Relaxed surfaces of ZrS2Ni (P3m1)

Miller indices refer to the conventional cell with roughly a = 3.7 Å, c = 5.8 Å. A slab's termination, or an adsorbate's site, needn't be the most stable one. Unless it was free, the lattice is the bulk crystal's, which may come from another functional.

A (10-10) slab (5 Ni, 10 S and 5 Zr atoms), relaxed in r2SCAN with the first 9 atoms held:
20
Lattice="3.6905 0 0 0 5.7607 0 0 0 29.9148" pbc="T T F"
Zr 0 5.734 11.761
S 1.845 1.515 12.827
Ni 0 1.952 13.892
S 0 4.245 13.892
Zr 1.845 5.734 14.957
S 0 1.515 16.023
Ni 1.845 1.952 17.088
S 1.845 4.245 17.088
Zr 0 5.734 18.153
S 0 4.211 7.545
Zr 1.845 5.413 8.721
S 0 1.352 9.481
Ni 0 3.564 9.718
Ni 1.845 1.842 10.665
S 1.845 4.124 10.841
S 1.845 1.555 19.212
Ni 0 1.975 20.295
S 0 4.234 20.282
Zr 1.845 0.093 21.206
S 0 1.221 22.448

A (0001) slab (3 Ni, 6 S and 3 Zr atoms), relaxed in r2SCAN with the first 4 atoms held:
12
Lattice="3.6905 0 0 -1.8452 3.196 0 0 0 29.9888" pbc="T T F"
S 1.845 1.065 13.261
Zr 0 0 14.75
S 0 2.131 16.292
Ni 1.845 1.065 16.728
S 1.845 1.065 7.495
Zr 0 0 8.924
S 0 2.131 10.517
Ni 1.845 1.065 10.967
S 1.845 1.065 19.021
Zr 0 0 20.496
Ni 1.845 1.065 22.205
S 0 2.131 22.198

A (01-11) slab (6 Ni, 12 S and 6 Zr atoms), relaxed in r2SCAN with the first 8 atoms held:
24
Lattice="3.6905 0 0 -1.8452 6.5879 0 0 0 30.0862" pbc="T T F"
S 1.845 1.259 13.089
Zr 0 3.077 13.299
S 1.845 4.943 13.482
Ni 0 5.841 14.202
S 0 2.809 15.884
Zr 1.845 4.628 16.093
S 0 6.494 16.277
Ni 0 0.804 16.997
S 0 4.819 7.491
S 1.845 1.715 7.846
Zr 1.845 6.456 8.005
Ni 0 2.722 8.552
S 1.845 6.33 10.434
Zr 1.845 1.606 10.509
S 0 3.424 10.626
Ni 1.845 4.294 11.414
S 1.845 4.328 18.658
Zr 0 6.131 18.885
S 0 1.46 19.062
Ni 1.845 2.388 19.824
Zr 0 1.013 21.502
S 0 5.787 21.482
Ni 0 3.641 21.637
S 1.845 2.708 22.148

A (01-13) slab (7 Ni, 14 S and 7 Zr atoms), relaxed in r2SCAN with the first 9 atoms held:
28
Lattice="3.6905 0 0 -1.8452 11.1856 0 0 0 26.3769" pbc="T T F"
Zr 0 5.465 11.565
S 1.845 3.785 12.293
S 0 9.912 12.438
Ni 1.845 11.05 12.613
Zr 1.845 8.205 13.211
S 0 6.525 13.939
S 0 1.466 14.084
Ni 1.845 2.604 14.259
Zr 0 10.944 14.857
S 1.845 1.524 7.467
Ni 0 2.588 7.895
Zr 1.845 11.141 8.563
S 0 4.485 8.938
S 0 9.506 8.937
Ni 1.845 5.449 9.494
Zr 1.845 2.768 9.902
S 0 1.093 10.733
S 1.845 7.179 10.753
Ni 0 8.331 10.935
S 1.845 9.241 15.585
S 1.845 4.209 15.721
Ni 0 5.462 15.922
Zr 0 2.421 16.543
Ni 1.845 7.402 16.799
S 1.845 0.774 17.213
S 0 6.898 17.748
Zr 1.845 5.052 18.048
S 0 3.469 18.887

A (01-12) slab (7 Ni, 14 S and 7 Zr atoms), relaxed in r2SCAN with the first 12 atoms held:
28
Lattice="3.6905 0 0 0 8.6049 0 0 0 28.6631" pbc="T T F"
S 1.845 6.554 11.779
Zr 0 4.73 12.212
Ni 0 7.638 12.168
S 1.845 2.942 12.605
S 0 0.323 13.919
Ni 1.845 1.407 14.308
Zr 1.845 7.104 14.351
S 0 5.316 14.744
S 1.845 2.698 16.059
Ni 0 3.781 16.448
Zr 0 0.874 16.491
S 1.845 7.69 16.884
S 1.845 1.691 7.458
Ni 0 2.659 8.052
Zr 0 8.554 8.233
S 1.845 6.872 8.268
S 0 4.226 9.54
Ni 1.845 5.315 9.99
Zr 1.845 2.445 10.096
S 0 0.617 10.578
S 0 5.071 18.194
Ni 1.845 6.234 18.612
Zr 1.845 3.204 18.652
S 0 1.409 19.029
Ni 0 8.028 19.938
Zr 0 5.453 20.643
S 1.845 7.301 20.685
S 1.845 3.732 21.163

A (02-21) slab (7 Ni, 14 S and 7 Zr atoms), relaxed in r2SCAN with the first 10 atoms held:
28
Lattice="3.6905 0 0 -1.8452 11.9564 0 0 0 25.4821" pbc="T T F"
Ni 1.845 3.304 11.193
Zr 0 7.234 11.208
S 1.845 9.005 11.823
S 0 11.92 12.12
Zr 0 1.683 12.748
Ni 0 9.71 12.733
S 1.845 3.454 13.362
S 0 6.369 13.659
Ni 0 4.159 14.272
Zr 1.845 8.088 14.288
S 0 4.808 7.518
Zr 1.845 6.278 8.37
S 0 8.125 8.69
S 1.845 11.12 8.972
Ni 1.845 8.863 9.645
Zr 1.845 0.633 9.8
Ni 0 4.642 9.777
S 0 2.446 10.163
S 1.845 5.479 10.719
S 0 9.887 14.887
S 0 0.759 15.169
Zr 1.845 2.509 15.67
Ni 1.845 10.569 15.829
S 0 4.046 16.584
Ni 1.845 5.027 16.555
S 1.845 7.174 16.773
Zr 0 8.99 17.194
S 1.845 10.402 18.104
